Relaxed crystal structures

MnCo4 (I4/m), relaxed in r2SCAN:
{"group": "I4/m", "cell": {"a": 5.549, "c": 3.718}, "sites": [["Mn", "2a", 0, 0, 0], ["Co", "8h", 0.1966, 0.4078, 0]]}
